Relaxed structures: amorphous SiO2/HfO2 with an oxide layer of 75% Be and 25% Nb

Each slab has the added oxide between SiO2 below and HfO2 above. Learned potentials melted, quenched and relaxed it. DFT then relaxed only its middle, for up to 12 steps.

A slab (Be6Hf24Nb2O107Si24), relaxed in r2SCAN:
163
Lattice="10.5 0 0 0 10.5 0 0 0 28" pbc="T T F"
O 5.676 0.878 5.058
O 5.989 3.707 5.19
O 4.788 8.552 5.274
O 7.83 5.786 5.465
O 5.156 6.067 5.82
Si 5.959 2.256 5.94
O -0.001 6.681 5.913
Si 5.198 10.013 5.877
Si 6.423 5.077 5.966
O 2.629 6.923 5.952
Si 4.192 7.309 6.18
O 2.158 2.069 6.334
O 1.403 4.589 6.329
Si 8.938 6.659 6.32
O 8.448 8.192 6.313
O 8.978 0.225 6.548
O 3.774 10.405 6.546
O 7.445 2.252 6.563
Si 1.363 6.176 6.653
O 10.113 2.678 6.856
O 6.44 9.789 6.898
O 4.737 2.256 7.04
Si 1.163 3.161 7.016
Si 3.377 1.341 7.13
Si 8.029 9.513 7.106
Si 8.837 1.728 7.161
O 6.666 4.734 7.56
O 8.926 6.031 7.831
O 4.245 7.67 7.777
O 1.363 6.406 8.28
O 6.693 7.176 8.401
Si 7.486 5.762 8.514
O 2.813 1.052 8.627
O 1.645 3.34 8.572
O 8.263 9.516 8.716
O 8.643 1.626 8.768
Si 5.213 7.354 9.018
Si 1.914 2.056 9.503
O 0.024 8.462 9.55
O 4.817 5.846 9.662
Si 1.007 7.113 9.711
O 0.507 1.371 9.877
O 7.919 5.451 10.028
Si 9.12 9.073 10.005
O 4.883 8.477 10.135
Si 9.44 1.538 10.166
O 2.36 7.678 10.437
O 0.175 6.045 10.531
Be 9.322 5.493 10.739
O 2.76 2.372 10.809
O 9.108 0.035 10.873
Si 5.003 5.157 11.121
Si 3.517 8.641 11.075
O 2.976 10.179 11.078
O 9.031 2.684 11.163
O 5.842 3.745 11.226
O 8.421 8.237 11.25
Si 3.304 1.134 11.722
O 4.904 1.275 11.809
O 5.888 6.258 11.911
O 3.67 4.941 12.046
Be 8.607 3.678 12.175
O 8.92 5.219 12.279
Hf 7.565 6.763 12.505
O 3.968 8.261 12.571
Nb 6.026 2.53 12.714
Hf 8.075 9.906 12.78
O 7.021 0.962 13.079
O 2.565 1.431 13.109
O 7.699 3.414 13.406
O 6.803 8.469 13.387
Si 3.732 4.563 13.634
O 4.681 3.205 13.824
O 1.522 9.418 13.809
O 1.056 6.614 13.984
Be 8.587 4.599 14.142
O 2.291 4.386 14.311
O 9.162 9.877 14.276
O 4.696 5.668 14.358
O 7.431 5.747 14.399
Hf 4.71 8.601 14.372
O 4.138 10.419 14.581
Nb 2.222 0.443 14.711
O 10.033 4.492 14.7
Si 1.551 8.011 14.669
Si 0.962 5.212 14.844
O 0.932 1.734 15.191
O 3.072 7.849 15.203
Si 6.028 5.783 15.287
O 5.936 7.349 15.737
O 0.386 8.32 15.731
Be 9.25 10.028 15.764
O 1.169 5.49 16.474
O 2.345 0.078 16.615
O 9.305 0.828 16.582
O 5.95 4.82 16.559
O 5.764 9.586 16.946
Hf 0.144 2.277 16.971
O 8.796 9.033 16.969
O 2.25 3.018 17.285
O 8.836 3.313 17.279
O 5.044 2.058 17.403
O 8.685 6.489 17.36
Hf 7.033 8.047 17.377
Hf 10.459 7.623 17.507
O 1.932 8.089 17.836
Si 3.59 2.393 17.999
Be 7.575 2.722 18.016
O 3.619 6.175 18.322
Be 3.311 7.696 18.28
Hf 1.893 4.955 18.357
Hf 8.96 0.002 18.497
Hf 5.486 0.227 18.487
O 0.367 1.001 18.515
O 7.33 1.286 18.517
Hf 9.072 4.927 18.544
Hf 5.417 5.122 18.498
Hf 1.967 10.053 18.481
O 6.405 6.721 18.661
O 3.435 1.042 18.894
O 0.257 3.692 18.889
O 0.287 6.133 18.852
O 3.76 3.728 19.006
O 7.153 3.922 18.978
O 3.854 8.996 19
O 10.487 9.057 18.992
O 7.242 9.261 19.04
O 1.949 4.999 20.665
O 5.446 5.002 20.665
O 8.94 5.003 20.666
O 1.948 10.249 20.666
O 5.447 10.252 20.667
O 8.94 10.254 20.667
O 1.952 2.473 20.857
O 5.452 2.475 20.863
O 8.952 2.477 20.863
O 1.953 7.723 20.859
O 5.453 7.726 20.863
O 8.951 7.728 20.863
Hf 0.202 3.59 21.149
Hf 3.702 3.591 21.15
Hf 7.201 3.593 21.152
Hf 0.203 8.839 21.15
Hf 3.703 8.84 21.151
Hf 7.201 8.843 21.154
Hf 1.952 1.004 22.25
Hf 1.953 6.253 22.248
Hf 5.452 1.005 22.253
Hf 8.951 1.007 22.252
Hf 5.452 6.253 22.252
Hf 8.951 6.256 22.251
O 0.199 4.96 22.618
O 3.702 4.959 22.621
O 7.197 4.963 22.624
O 0.199 10.21 22.62
O 3.703 10.21 22.622
O 7.197 10.214 22.627
O 0.205 2.151 22.676
O 3.7 2.152 22.677
O 7.203 2.155 22.678
O 0.204 7.401 22.675
O 3.701 7.401 22.677
O 7.203 7.404 22.679

A slab (Be6Hf24Nb2O107Si24), relaxed in r2SCAN:
163
Lattice="10.5 0 0 0 10.5 0 0 0 28" pbc="T T F"
O 1.223 1.496 5.216
O 0.797 4.043 5.209
O 8.543 4.627 5.185
O 10.306 6.548 5.207
O 5.775 4.204 5.446
O 3.434 2.932 5.5
O 0.224 9.252 5.545
Si 10.056 5 5.689
Si 1.808 2.898 5.825
Si 1.114 0.074 5.997
Si 7.151 4.893 6.009
O 6.842 6.506 6.041
O 2.092 7.518 6.037
Si 0.482 7.724 6.089
O 2.669 10.062 6.051
O 4.549 8.046 6.347
Si 4.738 3.371 6.403
Si 3.081 8.616 6.685
Si 5.918 7.465 6.978
O 5.706 2.26 7.173
O 10.038 4.964 7.321
O 0.391 0.531 7.365
O 1.788 3.089 7.463
O 7.397 4.171 7.456
O 6.677 8.809 7.46
O 8.363 1.619 7.551
O 4.088 4.281 7.599
O 0.072 7.45 7.665
Si 7.131 2.637 7.94
Si 9.507 0.617 8.173
Si 2.647 4.184 8.335
O 1.87 5.605 8.324
Si 0.286 5.98 8.345
O 5.611 6.534 8.27
O 2.691 8.867 8.25
O 8.942 9.605 8.278
Si 7.537 9.067 8.806
O 7.064 2.856 9.538
O 6.875 10.384 9.526
O 9.894 1.107 9.665
Si 3.36 8.997 9.748
O 10.155 5.914 9.835
Si 5.832 7.028 9.761
O 7.276 7.822 9.807
O 4.242 10.378 9.758
O 2.788 3.649 9.871
O 4.494 7.852 10.089
Si 5.634 0.072 10.549
O 5.972 5.697 10.603
O 10.215 3.468 10.72
Si 9.776 1.948 11.015
O 2.367 9.03 10.993
Si 6.893 2.528 11.103
O 5.622 1.555 11.185
Si 10.354 5.027 11.196
Si 2.622 4.13 11.391
O 8.279 1.877 11.633
O 1.45 5.2 11.588
O 5.894 9.589 11.796
O 4.009 4.658 12.002
Si 5.581 5.03 11.986
O 0.253 1.297 12.145
O 6.549 3.752 12.107
O 9.412 5.337 12.436
Be 2.845 9.402 12.367
O 2.351 2.883 12.492
Si 1.546 1.508 13.073
O 5.859 6.098 13.14
O 2.485 0.218 13.185
O 3.835 8.796 13.442
Hf 5.738 9.453 13.734
Be 3.311 3.41 13.799
Be 9.101 5.085 13.894
O 4.409 2.483 14.017
O 6.764 0.687 14.134
O 7.102 8.041 14.367
O 9.944 7.681 14.515
O 1.25 1.993 14.59
Si 6.507 6.476 14.568
Be 3.238 9.773 14.589
Be 8.204 0.668 14.676
O 2.745 4.474 14.721
Be 8.62 8.522 14.688
O 7.877 5.642 14.802
O 8.912 1.984 14.956
O 9.858 4.363 15.048
O 8.777 9.893 15.302
O 4.672 10.257 15.318
Hf 5.578 1.889 15.377
O 1.947 9.336 15.456
O 5.348 6.402 15.675
Nb 0.836 7.789 15.712
Nb 10.438 2.51 15.849
O 6.271 3.603 16.177
Si 2.337 4.762 16.223
O 2.123 6.439 16.211
Hf 8.855 5.151 16.672
O 1.14 3.79 16.759
O 0.083 0.985 17.014
O 7.01 1.049 17.042
O 4.237 1.56 16.994
O 10.226 6.553 16.989
O 0.169 8.923 17.139
O 7.027 9.008 17.216
Hf 5.458 5.078 17.259
O 3.503 4.399 17.361
O 7.256 6.091 17.422
Hf 8.767 10.205 17.444
O 3.563 9.253 17.465
O 8.777 3.405 17.602
Hf 5.366 10.178 17.606
Hf 1.808 10.303 17.627
Hf 7.317 2.373 18.603
Hf 3.884 2.521 18.693
O 5.65 3.629 18.787
Hf 0.074 7.497 18.836
Hf 7.151 7.637 18.766
O 2.294 1.216 18.93
Hf 3.516 7.774 18.888
O 8.89 8.797 18.873
O 5.161 6.374 18.953
O 8.627 0.94 19.093
O 5.405 8.84 19.121
O 1.702 8.981 19.082
O 5.389 1.09 19.175
O 1.923 6.462 19.184
O 8.942 6.324 19.281
O 3.65 2.277 20.848
O 7.155 2.278 20.848
O 0.144 2.281 20.853
O 0.153 7.533 20.862
O 3.659 7.532 20.853
O 7.154 7.53 20.857
O 3.654 5.004 21.039
O 7.153 5.003 21.048
O 7.153 10.25 21.049
O 3.65 10.252 21.047
O 0.151 5.007 21.051
O 0.149 10.252 21.054
Hf 1.9 0.869 21.336
Hf 5.402 0.866 21.33
Hf 8.9 0.87 21.337
Hf 1.904 6.123 21.337
Hf 5.404 6.121 21.336
Hf 8.901 6.122 21.343
Hf 0.15 3.534 22.438
Hf 3.652 3.534 22.43
Hf 7.151 3.53 22.434
Hf 0.151 8.786 22.447
Hf 3.653 8.783 22.44
Hf 7.151 8.782 22.444
O 1.899 2.242 22.804
O 5.402 2.238 22.799
O 8.897 2.239 22.811
O 1.91 7.491 22.812
O 5.403 7.488 22.813
O 8.901 7.49 22.819
O 1.905 4.683 22.859
O 5.399 4.68 22.86
O 8.899 4.681 22.867
O 1.901 9.934 22.867
O 5.401 9.932 22.863
O 8.899 9.933 22.871

A slab (Be6Hf24Nb2O107Si24), relaxed in r2SCAN:
163
Lattice="10.5 0 0 0 10.5 0 0 0 28" pbc="T T F"
O 5.078 5.465 5.245
O 4.267 8.167 5.191
O 4.216 2.88 5.319
O 3.462 0.288 5.434
O 9.48 2.924 5.631
O 1.594 2.156 5.713
O 6.843 3.628 5.684
O 1.657 8.867 5.83
Si 5.261 3.991 5.945
Si 5.203 6.975 5.87
Si 3.259 9.254 5.941
Si 3.172 1.799 5.99
O 6.788 7.422 5.973
O 10.28 0.239 6.066
O 8.656 5.58 6.154
O 9.494 8.159 6.202
Si 0.085 1.847 6.262
Si 8.335 3.964 6.258
Si 8.275 7.118 6.634
Si 0.212 9.227 6.554
O 4.516 6.729 7.31
O 3.715 9.208 7.512
O 3.427 1.845 7.601
O 4.916 3.97 7.557
O 8.313 3.641 7.839
O 0.013 2.103 7.864
O 0.502 9.185 8.172
O 8.092 7.309 8.255
Si 3.869 7.798 8.31
Si 4.4 2.756 8.53
Si 9.313 2.744 8.732
O 2.362 7.375 8.738
O 5.733 1.923 8.925
Si 1.023 8.055 9.211
O 10.461 6.835 9.304
O 8.243 1.781 9.64
Si 8.907 7.079 9.631
O 4.754 8.011 9.609
O 3.533 3.208 9.808
O 9.981 3.662 9.889
Si 6.684 2.28 10.23
O 8.247 5.842 10.385
O 0.075 0.627 10.489
O 6.595 3.897 10.454
O 8.905 8.35 10.613
O 1.443 8.758 10.579
Be 9.146 1.097 10.873
O 2.692 0.924 10.974
Si 2.849 2.522 11.115
Si 5.3 7.896 11.107
Si 6.995 5.273 11.201
O 6.496 8.964 11.211
O 5.805 6.352 11.307
O 1.439 3.194 11.501
Si 10.362 3.467 11.463
Nb 1.251 10.3 11.611
O 6.454 1.616 11.651
Si 8.005 9.047 11.761
O 8.531 0.047 11.858
O 9.357 2.311 12
O 4.205 8.333 12.183
O 3.842 2.855 12.327
O 10.122 4.763 12.437
O 7.554 4.994 12.719
Be 9.249 1.003 13.005
O 0.648 8.54 13.01
O 0.226 0.518 13.23
Be 6.626 1.59 13.169
O 8.026 8.361 13.221
O 2.562 10.104 13.346
Si 9.008 5.007 13.577
Si 3.655 8.925 13.589
Si 4.18 3.162 13.84
Be 0.964 9.844 13.977
O 7.96 1.108 14.072
O 5.629 2.366 14.138
O 4.711 4.651 14.149
O 1.597 5.309 14.449
O 3.017 7.67 14.377
O 9.438 6.339 14.543
Hf 1.107 7.332 14.511
O 8.564 3.867 14.621
O 4.84 9.484 14.566
O 2.872 2.954 14.827
O 6.749 6.201 14.814
Hf 6.543 4.263 14.875
Hf 7.83 7.727 15.036
O 0.796 9.281 15.389
Si 2.144 4.267 15.491
Si 7.97 0.59 15.624
O 7.251 9.632 15.747
O 9.476 0.584 16.345
Hf 5.018 9.336 16.523
O 7.154 1.548 16.643
O 0.877 3.916 16.572
O 1.034 6.939 16.605
Be 0.484 10.168 16.565
O 3.152 4.765 16.726
O 6.019 4.498 16.795
O 6.132 7.565 16.764
O 8.853 7.749 17.015
O 4.02 0.535 17.14
O 1.251 1.004 17.125
O 3.65 7.903 17.109
O 8.845 4.183 17.242
Hf 9.917 5.922 17.313
Hf 4.699 6.076 17.307
Hf 10.007 2.444 17.404
Be 9.557 8.922 17.929
O 0.53 9.177 17.973
Nb 2.654 0.824 18.348
Hf 1.977 7.739 18.319
O 6.043 9.623 18.363
Hf 2.02 4.264 18.519
Hf 7.162 4.251 18.507
Hf 7.206 7.822 18.518
Hf 6.869 1.029 18.6
O 0.756 5.893 18.784
O 6.021 6.042 18.823
O 8.551 2.294 18.886
O 3.263 2.548 18.917
O 5.968 2.68 18.895
O 0.641 2.842 18.889
O 3.346 6.002 18.912
O 8.558 6.109 18.916
O 8.553 9.428 18.942
O 3.004 9.549 19.01
O 2.156 0.786 20.604
O 7.406 0.783 20.605
O 2.156 4.284 20.606
O 7.404 4.285 20.606
O 2.156 7.785 20.604
O 7.406 7.781 20.604
O 4.684 0.785 20.805
O 9.936 0.782 20.804
O 4.684 4.287 20.805
O 9.934 4.279 20.805
O 4.685 7.785 20.803
O 9.935 7.782 20.802
Hf 3.573 2.536 21.089
Hf 8.823 2.53 21.09
Hf 3.573 6.037 21.09
Hf 8.824 6.031 21.089
Hf 3.573 9.534 21.089
Hf 8.824 9.533 21.089
Hf 0.912 0.78 22.192
Hf 6.159 0.783 22.192
Hf 0.91 4.279 22.192
Hf 6.158 4.285 22.193
Hf 0.909 7.781 22.191
Hf 6.161 7.783 22.191
O 2.207 2.532 22.562
O 5.013 2.537 22.617
O 7.454 2.532 22.561
O 10.266 2.53 22.617
O 2.208 6.035 22.563
O 5.016 6.037 22.616
O 7.458 6.036 22.564
O 10.267 6.031 22.614
O 2.207 9.532 22.562
O 5.015 9.533 22.616
O 7.456 9.536 22.561
O 10.266 9.531 22.616

A slab (Be6Hf24Nb2O107Si24), relaxed in r2SCAN:
163
Lattice="10.5 0 0 0 10.5 0 0 0 28" pbc="T T F"
O 6.141 0.869 5.117
O 4.824 8.987 5.238
O 6.362 3.542 5.344
O 5.346 5.989 5.296
O 8.602 1.873 5.404
O 3.577 0.885 5.738
Si 7.016 2.098 5.744
Si 4.957 0.007 5.846
O 0.947 1.643 5.878
O 10.083 3.88 5.867
O 9.335 6.486 5.928
Si 5.143 7.518 5.905
O 1.465 5.712 5.972
Si 9.977 2.309 6.213
Si 5.979 4.816 6.274
Si 10.425 5.354 6.424
O 6.708 7.78 6.386
O 1.809 9.721 6.53
Si 2.174 0.802 6.558
Si 7.979 6.825 6.804
O 3.753 7.246 6.769
O 7.331 5.355 6.993
Si 2.366 6.455 7.123
O 6.782 2.084 7.357
O 5.356 10.391 7.443
O 5.014 4.557 7.554
O 1.222 7.476 7.668
O 9.706 1.882 7.76
Si 1.21 9.049 7.878
O 10.347 5.186 8.039
O 8.545 7.534 8.124
Si 6.513 0.741 8.214
O 2.41 1.189 8.154
O 2.702 5.34 8.25
O 10.334 9.829 8.153
O 7.905 10.429 8.233
Si 9.359 0.531 8.594
Si 4.13 4.897 8.871
O 2.159 9.452 9.201
Si 2.389 0.516 9.609
Si 10.082 4.927 9.62
O 6.184 1.12 9.706
O 4.834 6.07 9.712
Si 8.398 7.202 9.697
O 3.975 3.586 9.765
O 8.607 5.588 9.91
O 9.252 0.957 10.146
O 10.205 3.422 10.201
O 6.93 7.568 10.304
O 9.616 7.986 10.441
O 3.688 1.018 10.473
O 1.219 1.209 10.469
O 0.591 5.805 10.547
Si 10.337 1.934 10.833
Si 5.599 6.852 10.874
Si 3.973 2.553 10.991
Be 5.894 0.944 11.141
Si 0.302 7.239 11.291
O 4.476 7.974 11.394
O 1.685 7.961 11.51
O 5.431 2.547 11.791
Be 2.965 7.262 11.875
O 2.808 2.986 12.01
O 5.782 10.3 12.103
O 5.934 5.935 12.176
O 10.088 1.907 12.435
O 3.094 5.967 12.642
Si 4.881 9.124 12.624
O 10.066 6.956 12.747
O 8.195 4.619 12.848
O 3.367 9.621 12.985
Hf 6.295 3.972 13.207
Hf 2.582 4.28 13.422
O 0.758 10.27 13.378
O 0.573 4.342 13.567
Be 5.841 6.715 13.586
Si 10.086 0.855 13.672
Nb 9.613 5.414 13.684
O 5.511 8.16 13.735
O 8.555 0.331 13.94
Si 2.14 9.722 14.023
O 4.47 3.711 14.2
O 7.194 2.767 14.448
O 6.038 5.611 14.648
O 1.797 8.294 14.704
O 10.387 1.521 15.13
O 2.327 2.928 15.07
O 2.701 0.231 15.19
O 5.777 0.696 15.269
Nb 7.55 1.124 15.382
Hf 4.072 1.869 15.438
O 9.402 5.761 15.478
Be 1.033 2.415 15.657
O 2.918 6.121 15.666
Hf 4.65 5.193 16.032
Si 2.239 7.556 16.074
O 4.959 3.306 16.695
Be 2.697 10.368 16.794
O 8.259 10.362 16.788
O 8.287 2.322 16.898
O 3.244 8.647 16.855
O 0.886 7.322 17.015
O 3.727 1.113 17.247
O 0.809 2.479 17.152
O 5.195 6.592 17.291
O 7.845 7.57 17.255
Hf 9.374 6.216 17.434
Hf 9.953 0.898 17.514
O 1.248 10.239 17.479
O 7.535 5.179 17.909
Be 6.704 6.532 17.884
O 3.029 4.299 18.195
O 9.994 4.602 18.413
O 5.871 9.698 18.37
Hf 4.279 2.687 18.548
Hf 4.578 8.215 18.53
Hf 8.046 3.36 18.604
Hf 7.75 9.051 18.569
Hf 1.256 3.576 18.717
Hf 0.868 8.629 18.703
O 9.65 9.895 18.86
O 6.263 2.447 19.104
O 9.795 7.36 19.108
O 9.673 2.109 19.151
O 6.347 7.35 19.229
O 2.676 7.715 19.204
O 2.531 2.038 19.281
O 0.961 3.376 20.806
O 4.455 3.378 20.804
O 7.963 3.375 20.803
O 0.96 8.625 20.801
O 4.455 8.627 20.801
O 7.963 8.626 20.799
O 0.964 0.849 20.996
O 4.463 0.853 20.995
O 7.964 0.851 20.997
O 0.966 6.098 20.997
O 4.463 6.101 20.996
O 7.965 6.099 20.991
Hf 2.713 1.97 21.289
Hf 6.215 1.967 21.287
Hf 9.715 1.967 21.288
Hf 2.713 7.218 21.287
Hf 6.215 7.217 21.282
Hf 9.716 7.216 21.284
Hf 0.964 4.632 22.39
Hf 4.463 4.635 22.387
Hf 7.965 4.633 22.384
Hf 0.963 9.88 22.386
Hf 4.463 9.884 22.385
Hf 7.964 9.88 22.384
O 2.715 0.533 22.815
O 6.213 0.531 22.814
O 9.714 0.53 22.815
O 2.712 3.342 22.761
O 6.213 3.343 22.755
O 9.714 3.34 22.759
O 2.716 5.784 22.817
O 6.217 5.783 22.811
O 9.713 5.783 22.813
O 2.711 8.592 22.757
O 6.214 8.591 22.75
O 9.713 8.589 22.753

A slab (Be6Hf24Nb2O107Si24), relaxed in r2SCAN:
163
Lattice="10.5 0 0 0 10.5 0 0 0 28" pbc="T T F"
O 1.266 4.502 5.242
O 9.204 5.132 5.419
O 0.423 7.21 5.35
O 2.024 1.841 5.567
O 6.231 4.824 5.607
O 1.295 9.807 5.635
O 7.524 7.031 5.676
Si 0.225 5.643 5.806
O 9.134 9.117 5.79
O 6.347 9.361 5.757
O 3.734 3.728 5.951
Si 7.704 5.474 6.013
Si 2.143 3.384 6.071
Si 0.193 8.676 6.075
Si 7.675 8.526 6.237
O 3.873 10.435 6.159
Si 2.305 0.413 6.301
Si 4.957 4.532 6.635
Si 5.14 9.681 6.832
O 4.251 5.845 7.274
O 0.579 5.734 7.4
O 1.551 3.405 7.613
O 7.866 5.01 7.562
O 4.654 8.32 7.571
O 0.396 8.59 7.667
O 2.048 0.667 7.884
O 5.615 3.677 7.852
O 7.579 8.41 7.862
O 5.914 10.472 8.034
O 7.849 2.363 8.301
Si 7.139 3.821 8.381
Si 4.088 7.032 8.361
Si 1.022 4.642 8.525
O 2.556 7.418 8.711
Si 7.001 9.549 8.857
Si 1.189 8.236 9.015
O 2.475 4.867 9.176
Si 2.522 0.312 9.473
O 7.957 0.098 9.597
O 4.559 6.204 9.726
O 1.321 9.72 9.73
Si 7.499 1.642 9.797
O 0.014 4.707 9.792
O 3.136 1.78 9.919
O 6.994 4.404 9.894
O 6.259 8.552 9.916
O 5.897 1.823 10.05
O 0.504 7.31 10.071
Be 5.704 5.117 10.411
Si 3.354 5.186 10.429
O 8.667 6.461 10.513
O 3.575 9.929 10.474
O 4.467 3.973 10.705
Si 10.188 6.095 10.687
Si 4.494 2.242 10.781
Be 7.729 5.401 11.009
O 8.322 2.2 11.065
Si 6.148 7.765 11.332
O 6.338 6.138 11.421
O 2.622 5.743 11.648
O 4.657 8.03 11.873
Si 3.489 9.133 11.9
O 8.488 4.595 12.203
O 4.481 1.778 12.264
O 0.118 6.11 12.302
O 7.186 8.456 12.307
Si 8.584 2.985 12.457
O 2.198 8.312 12.457
Be 1.854 6.707 12.555
O 10.126 2.676 12.908
Be 9.261 5.729 13.034
O 3.707 10.013 13.309
Be 4.753 0.815 13.444
O 8.908 9.915 13.373
O 7.507 2.675 13.627
Si 7.363 9.451 13.551
O 6.308 0.187 13.655
O 2.586 6.462 14.044
O 1.791 3.74 14.188
Si 0.398 2.83 14.339
O 8.756 5.969 14.464
Hf 2.832 8.611 14.634
O 4.729 1.675 14.88
Si 2.135 5.17 14.905
O 7.244 8.488 14.867
O 0.948 8.794 14.893
O 0.599 1.314 14.988
Hf 9.963 10.078 14.996
Nb 6.792 1.748 15.159
O 9.947 3.555 15.432
Be 9.718 5.11 15.426
O 4.583 7.711 15.4
O 8.232 0.751 15.478
O 0.73 5.727 15.471
Hf 7.779 7.003 15.985
O 3.112 5.07 16.269
O 3.006 10.049 16.319
O 9.462 8.134 16.397
O 6.596 3.114 16.504
O 5.918 0.384 16.705
Hf 4.056 1.289 16.722
O 6.071 5.895 16.731
O 2.34 2.45 16.759
O 9.245 5.667 16.889
Nb 4.297 6.759 16.914
O 2.425 7.571 16.868
O 9.988 10.453 16.994
Hf 0.499 6.946 17.08
Hf 0.464 1.686 17.293
O 9.16 2.454 17.737
O 7.411 8.194 17.801
O 4.429 2.879 18.138
Hf 6.031 4.247 18.067
Hf 2.681 3.94 18.163
O 4.494 8.153 18.183
Hf 2.508 9.31 18.223
Hf 6.05 9.66 18.23
Hf 9.592 4.226 18.322
Hf 9.187 9.223 18.254
O 0.608 8.382 18.498
O 4.272 5.406 18.604
O 0.862 5.584 18.558
O 4.171 0.156 18.67
O 1.243 0.402 18.681
O 0.9 3.144 18.651
O 7.78 0.084 18.796
O 7.743 5.016 18.799
O 2.563 4.25 20.357
O 6.066 4.241 20.36
O 9.563 4.245 20.357
O 2.558 9.496 20.357
O 6.064 9.492 20.362
O 9.554 9.495 20.36
O 2.561 6.772 20.543
O 9.558 6.77 20.547
O 2.563 1.52 20.559
O 6.063 1.517 20.566
O 9.561 1.52 20.561
O 6.06 6.766 20.55
Hf 0.81 0.406 20.846
Hf 0.809 5.655 20.835
Hf 4.309 5.653 20.841
Hf 7.81 5.651 20.841
Hf 4.311 0.406 20.853
Hf 7.812 0.403 20.854
Hf 2.563 2.992 21.943
Hf 6.065 2.988 21.947
Hf 9.565 2.991 21.945
Hf 2.559 8.236 21.936
Hf 6.061 8.233 21.941
Hf 9.559 8.234 21.939
O 0.812 4.28 22.308
O 4.31 4.279 22.313
O 7.815 4.278 22.315
O 0.806 9.525 22.311
O 4.306 9.524 22.315
O 7.809 9.522 22.32
O 0.814 1.84 22.374
O 4.312 1.84 22.379
O 7.814 1.838 22.382
O 0.811 7.085 22.363
O 4.307 7.084 22.367
O 7.81 7.082 22.367

A slab (Be6Hf24Nb2O107Si24), relaxed in r2SCAN:
163
Lattice="10.5 0 0 0 10.5 0 0 0 28" pbc="T T F"
O 4.432 2.27 5.081
O 1.666 3.479 5.198
O 6.175 0.134 5.366
O 9.395 3.806 5.425
O 7.003 2.709 5.499
O 8.606 9.774 5.75
Si 5.783 1.675 5.808
Si 3.135 2.977 5.814
O 7.207 5.324 6.041
O 6.801 7.912 6.023
Si 0.353 3.848 6.149
O 0.163 8.031 6.073
Si 7.929 3.869 6.152
Si 7.053 9.508 6.192
O 0.58 0.2 6.306
O 3.737 4.37 6.379
O 2.503 6.864 6.526
Si 10.016 9.482 6.489
O 2.725 1.775 6.819
O 0.433 5.36 6.766
Si 6.63 6.561 6.928
Si 0.928 6.899 6.979
Si 3.577 5.791 7.125
O 5.041 6.431 7.217
Si 1.262 1.297 7.309
O 0.365 2.667 7.296
O 5.627 1.62 7.442
O 8.175 3.65 7.738
O 6.676 9.743 7.765
O 9.646 9.429 8.057
O 7.392 6.573 8.373
Si 6.426 0.661 8.5
O 0.65 7.372 8.534
O 2.892 5.455 8.556
O 1.536 0.612 8.738
O 7.923 1.244 8.763
Si 8 2.841 9.139
Si 10.174 8.486 9.23
Si 8.22 6.531 9.747
O 9.43 5.474 9.825
O 2.914 8.895 9.806
O 6.624 3.465 9.876
O 5.765 0.448 9.986
O 9.357 2.963 10.004
O 1.26 4.128 10.013
Si 2.654 4.934 10.029
O 8.894 7.957 10.006
Si 1.824 10.126 10.001
O 3.89 3.916 10.293
O 0.448 9.346 10.33
Si 10.222 4.231 10.486
O 4.808 7.351 10.841
Si 5.352 3.641 10.942
O 2.501 6.298 10.928
O 7.25 6.326 10.974
Si 3.241 7.756 10.957
O 2.134 0.332 11.43
Si 6.2 0.953 11.505
O 7.751 1.34 11.554
Si 5.85 6.465 11.699
O 5.287 2.273 11.787
O 5.475 4.913 11.959
O 10.3 4.29 12.098
O 2.861 8.48 12.372
Be 8.838 1.094 12.511
Si 2.247 9.921 12.792
O 5.984 10.462 12.797
O 10.114 1.804 12.948
O 6.04 7.279 13.078
Si 0.21 3.285 13.312
O 1.769 2.965 13.566
O 0.842 9.729 13.668
O 8.766 0.067 13.757
O 3.206 0.259 13.793
O 8.521 6.593 13.918
Be 10.296 0.601 14.128
Si 7.074 7.136 14.287
O 1.143 6.937 14.363
Be 0.544 8.398 14.527
Hf 6.995 10.457 14.464
O 10.126 4.054 14.617
Nb 2.474 1.659 14.863
Hf 10.01 5.963 15.087
O 7.075 8.544 15.189
O 3.826 2.773 15.332
O 0.433 1.389 15.377
O 7.061 1.711 15.414
O 6.424 6.175 15.426
Be 2.074 6.801 15.675
O 10.008 8.184 15.657
O 3.608 6.541 15.763
Be 4.972 5.957 15.917
O 2.615 0.891 16.6
O 1.036 5.87 16.747
O 1.962 8.131 16.733
O 8.857 6.113 16.937
O 8.823 0.832 17.082
O 5.393 0.934 17.113
O 8.747 3.344 17.09
Nb 7.14 2.095 17.247
Hf 10.492 2.263 17.247
O 1.801 3.266 17.177
O 5.656 3.41 17.173
Hf 7.105 7.318 17.25
Hf 3.742 2.406 17.369
O 5.283 6.139 17.46
Hf 0.081 7.727 17.525
Hf 3.7 7.68 17.611
O 5.587 8.65 17.695
O 8.543 8.531 17.992
Hf 1.73 4.889 18.525
Hf 8.863 4.845 18.648
O 3.637 4 18.737
Hf 9.09 10.302 18.738
Hf 5.08 10.356 18.721
O 0.049 3.819 18.834
Hf 5.548 4.681 18.79
O 0.463 9.273 18.782
O 3.297 9.287 18.845
O 7.103 0.846 19.005
O 10.494 1.265 19.046
O 7.246 3.622 19.052
O 7.17 6.289 19.069
O 0.039 6.366 19.124
O 3.171 6.502 19.068
O 3.768 1.329 19.166
Be 1.868 9.701 19.337
O 1.826 5.209 20.776
O 5.325 5.212 20.774
O 8.835 5.21 20.776
O 1.828 10.459 20.775
O 5.329 10.463 20.775
O 8.835 10.459 20.776
O 1.827 2.487 20.971
O 5.324 2.49 20.968
O 8.825 2.487 20.973
O 1.824 7.737 20.975
O 5.323 7.739 20.971
O 8.821 7.736 20.974
Hf 0.076 1.374 21.259
Hf 3.575 1.376 21.259
Hf 7.073 1.377 21.26
Hf 0.073 6.624 21.262
Hf 3.573 6.626 21.26
Hf 7.072 6.626 21.262
Hf 1.827 3.961 22.36
Hf 5.324 3.962 22.359
Hf 8.828 3.961 22.36
Hf 1.825 9.211 22.361
Hf 5.324 9.212 22.36
Hf 8.825 9.21 22.36
O 0.076 0.004 22.733
O 3.574 0.006 22.731
O 7.076 0.006 22.73
O 0.077 5.255 22.735
O 3.574 5.257 22.733
O 7.076 5.255 22.73
O 0.076 2.815 22.783
O 3.577 2.815 22.785
O 7.073 2.816 22.784
O 0.072 8.064 22.785
O 3.575 8.066 22.786
O 7.07 8.065 22.788
